Relaxed structures: Pm-3m VIr3(100) on Pm-3m Cu3Au(100)

1 cell of VIr3(100) on 1 of Cu3Au(100), with [001] along [010]; the film is strained by −1.9% and −1.9% in the plane and +1.4% along its normal. The learned potential PET-MAD placed the film on the substrate, for up to three pairs of terminations. DFT then relaxed up to 6 Å on each side of the interface, with the rest of the substrate held and the rest of the film rigid, and the same atoms of each slab alone.

The interface (4 Au, 12 Cu, 12 Ir and 4 V atoms), relaxed in r2SCAN+rVV10:
32
Lattice="3.726 0 0 0 3.726 0 0 0 43.2" pbc="T T F"
Au 3.724 3.723 7.53
Cu 1.863 1.86 7.667
Cu 0.003 1.861 9.388
Cu 1.863 3.723 9.388
Cu 1.862 1.862 11.238
Au 3.725 3.725 11.249
Cu 1.863 0 13.09
Cu 0 1.863 13.09
Au 0 0 14.953
Cu 1.863 1.863 14.953
Cu 1.863 0 16.801
Cu 0 1.863 16.801
Au 0.001 0 18.633
Cu 1.864 1.863 18.669
Cu 1.864 0 20.527
Cu 0.001 1.863 20.527
V 0.001 0 22.407
Ir 1.864 1.863 22.384
Ir 1.864 0 24.287
Ir 0.001 1.863 24.287
V 0.002 0 26.245
Ir 1.863 1.863 26.235
Ir 1.863 0.001 28.156
Ir 0.001 1.862 28.155
Ir 1.863 1.863 30.083
V 0.001 3.725 30.082
Ir 1.865 0.001 31.991
Ir 0.001 1.863 31.992
Ir 1.863 1.863 33.93
V 0.003 3.724 33.969
Ir 0.003 1.863 35.745
Ir 1.868 3.725 35.744

The strained slab of Pm-3m VIr3(100) alone (12 Ir and 4 V atoms), relaxed in r2SCAN+rVV10:
16
Lattice="3.726 0 0 0 3.726 0 0 0 26.88" pbc="T T F"
V 0.003 0.001 6.788
Ir 1.863 1.863 6.805
Ir 1.863 0.001 8.674
Ir 0.001 1.864 8.673
V 0.002 0.001 10.62
Ir 1.864 1.864 10.622
Ir 1.864 0.002 12.537
Ir 0.001 1.863 12.537
V 0.001 0.001 14.464
Ir 1.864 1.864 14.464
Ir 1.865 0.002 16.372
Ir 0.002 1.864 16.373
Ir 1.863 1.864 18.311
V 0.003 3.725 18.351
Ir 1.868 0 20.126
Ir 0.003 1.864 20.127

The interface (4 Au, 12 Cu, 12 Ir and 4 V atoms), relaxed in r2SCAN+rVV10:
32
Lattice="3.726 0 0 0 3.726 0 0 0 43.2" pbc="T T F"
Au 3.724 3.723 7.487
Cu 1.863 1.86 7.624
Cu 0.003 1.861 9.345
Cu 1.863 3.723 9.345
Cu 1.862 1.862 11.195
Au 3.725 3.725 11.206
Cu 1.863 0 13.047
Cu 0 1.863 13.047
Au 0 0 14.91
Cu 1.863 1.863 14.91
Cu 1.863 0.002 16.755
Cu 0 1.865 16.764
Au 0.001 0.003 18.592
Cu 1.864 1.866 18.607
Cu 1.864 0.004 20.459
Cu 0.002 1.867 20.45
Ir 0.002 0.005 22.333
Ir 1.865 1.868 22.349
V 0.002 1.868 24.113
Ir 1.865 0.005 24.211
Ir 0.002 0.005 26.153
Ir 1.865 1.868 26.155
V 0.002 1.867 28.05
Ir 1.865 0.005 28.05
Ir 0.002 0.003 29.977
Ir 1.865 1.869 29.977
V 0.005 1.867 31.839
Ir 1.863 0.003 31.914
Ir 0.003 0.003 33.853
Ir 1.865 1.867 33.852
V 0.007 1.867 35.672
Ir 1.866 0.002 35.761

The strained slab of Pm-3m VIr3(100) alone (12 Ir and 4 V atoms), relaxed in r2SCAN+rVV10:
16
Lattice="3.726 0 0 0 3.726 0 0 0 26.88" pbc="T T F"
Ir 0.002 0.008 6.731
Ir 1.866 1.871 6.731
V 0.003 1.871 8.437
Ir 1.865 0.008 8.594
Ir 0.003 0.008 10.516
Ir 1.866 1.871 10.516
Ir 1.865 0.008 12.415
V 0.003 1.871 12.414
Ir 0.003 0.007 14.342
Ir 1.865 1.872 14.342
V 0.006 1.87 16.204
Ir 1.864 0.006 16.279
Ir 0.004 0.006 18.218
Ir 1.866 1.87 18.217
V 0.008 1.87 20.037
Ir 1.867 0.005 20.125

The interface (4 Au, 12 Cu, 12 Ir and 4 V atoms), relaxed in r2SCAN+rVV10:
32
Lattice="3.726 0 0 0 3.726 0 0 0 43.2" pbc="T T F"
Cu 3.724 1.86 7.464
Cu 1.861 3.721 7.465
Au 3.725 0 9.27
Cu 1.861 1.862 9.262
Cu 3.717 1.862 11.13
Cu 1.861 3.724 11.13
Au 0 0 12.981
Cu 1.863 1.863 12.981
Cu 1.863 0 14.844
Cu 0 1.863 14.844
Cu 1.863 1.861 16.698
Au 0 3.724 16.691
Cu 0.001 1.86 18.528
Cu 1.864 3.723 18.553
Au 0.002 3.721 20.391
Cu 1.864 1.858 20.455
Ir 1.865 3.72 22.444
V 0.002 1.858 22.474
Ir 1.864 1.857 24.332
Ir 0.002 3.72 24.334
V 0.002 1.858 26.312
Ir 1.864 3.72 26.287
Ir 1.864 1.858 28.208
Ir 0.002 3.719 28.208
V 0.002 1.857 30.135
Ir 1.864 3.72 30.135
Ir 1.865 1.858 32.043
Ir 0.002 3.72 32.044
V 0.004 1.855 34.021
Ir 1.864 3.72 33.982
Ir 1.869 1.856 35.797
Ir 0.004 3.72 35.797
